Relaxed structures: PbFI on MoSi2N4

In the stack, the two sheets are strained by up to about 3% to share a cell.

The stack (F10I10Mo12N48Pb10Si24), relaxed in r2SCAN+rVV10:
114
Lattice="5.8424 0 0 -2.9212 14.8894 0 0 0 30.612" pbc="T T F"
N 1.461 0.835 7.001
N 4.382 0.835 7.001
N 0 3.316 7.001
N 2.921 3.316 7.001
N 1.461 5.798 7.001
N 4.382 5.798 7.001
N 0.001 8.279 7.001
N 2.922 8.279 7.001
N -1.46 10.761 7.001
N 1.461 10.761 7.001
N 0 13.242 7.001
N 2.922 13.242 7.001
Si 0 1.652 7.496
Si 2.921 1.652 7.496
Si 1.46 4.134 7.496
Si 4.382 4.134 7.496
Si 0 6.615 7.497
Si 2.921 6.615 7.497
Si -1.46 9.097 7.496
Si 1.461 9.097 7.496
Si 0 11.578 7.496
Si 2.921 11.578 7.496
Si -1.461 14.06 7.497
Si 1.46 14.06 7.497
N 0 1.652 9.232
N 2.921 1.652 9.232
N 1.46 4.133 9.232
N 4.381 4.133 9.232
N 0 6.615 9.232
N 2.921 6.615 9.232
N -1.461 9.097 9.232
N 1.46 9.097 9.232
N 0 11.578 9.232
N 2.921 11.578 9.232
N -1.461 14.06 9.232
N 1.46 14.06 9.232
Mo 1.46 2.476 10.479
Mo 4.382 2.476 10.479
Mo 0 4.958 10.479
Mo 2.921 4.958 10.479
Mo 1.46 7.439 10.479
Mo 4.382 7.439 10.479
Mo 0 9.921 10.479
Mo 2.921 9.921 10.479
Mo -1.461 12.402 10.479
Mo 1.46 12.403 10.479
Mo 0 14.884 10.479
Mo 2.921 14.884 10.479
N -0.001 1.652 11.726
N 2.921 1.652 11.727
N 1.46 4.133 11.726
N 4.381 4.134 11.727
N 0 6.615 11.727
N 2.92 6.615 11.726
N -1.461 9.096 11.725
N 1.46 9.097 11.727
N 0 11.578 11.726
N 2.92 11.578 11.726
N -1.461 14.059 11.725
N 1.46 14.06 11.728
Si 0 1.652 13.461
Si 2.921 1.652 13.462
Si 1.461 4.134 13.461
Si 4.382 4.134 13.463
Si 0 6.615 13.462
Si 2.921 6.616 13.462
Si -1.46 9.097 13.46
Si 1.461 9.096 13.463
Si 0 11.579 13.462
Si 2.921 11.579 13.46
Si -1.46 14.059 13.46
Si 1.461 14.06 13.464
N 1.46 0.833 13.95
N -1.461 10.761 13.946
N 4.382 0.835 13.959
N 0.001 3.315 13.955
N 2.921 3.316 13.956
N 1.461 5.797 13.957
N 4.382 5.8 13.953
N 0 8.28 13.957
N 2.923 8.28 13.954
N 1.461 10.761 13.96
N 0 13.242 13.957
N 2.924 13.242 13.953
I 1.771 1.661 17.489
I 4.692 4.635 17.488
I 1.77 7.615 17.488
I -1.149 10.592 17.491
I 1.769 13.571 17.488
Pb 4.692 1.659 19.096
Pb 1.771 4.636 19.096
Pb -1.15 7.615 19.097
Pb 1.77 10.592 19.096
Pb -1.15 13.571 19.097
F 0.31 0.17 20.55
F 3.231 0.17 20.55
F 0.31 6.126 20.55
F 3.231 6.126 20.55
F 0.31 12.082 20.55
F 3.231 12.082 20.55
F 0.31 3.148 20.551
F 3.231 3.148 20.551
F 0.31 9.104 20.55
F 3.231 9.104 20.55
Pb 1.771 1.659 22.002
Pb 4.692 4.637 22.002
Pb 1.771 7.615 22.002
Pb -1.151 10.593 22.002
Pb 1.771 13.571 22.002
I 4.692 1.659 23.613
I 1.771 4.637 23.613
I -1.151 7.615 23.613
I 1.771 10.593 23.613
I -1.151 13.571 23.613
